Relaxed structures from a DFT study of gaseous RuO2(OH)2; name: dihydroxodioxoruthenium

They can include metastable forms and fragments. An ion may have rearranged or come apart. Learned potentials proposed many of the starting structures.

The cation of RuO2(OH)2 (2 H, 4 O and 1 Ru atoms, charge +1, doublet), relaxed in ωB97X-D3(BJ):
7
pbc="F F F"
Ru 0.162 -0.341 0.272
O 0.501 -0.766 -1.315
O 0.754 -1.536 1.183
O -1.624 -0.174 0.282
H -2.142 -0.137 -0.544
O 0.998 1.238 0.448
H 1.351 1.716 -0.326

The anion of RuO2(OH)2 (2 H, 4 O and 1 Ru atoms, charge -1, doublet), relaxed in ωB97X-D3(BJ):
7
pbc="F F F"
Ru 0.408 0.511 0.21
O 2.095 0.313 0.067
O -0.178 1.546 1.431
O -0.52 0.659 -1.464
H -1.013 -0.169 -1.536
O -0.509 -1.203 0.239
H -0.284 -1.656 1.054
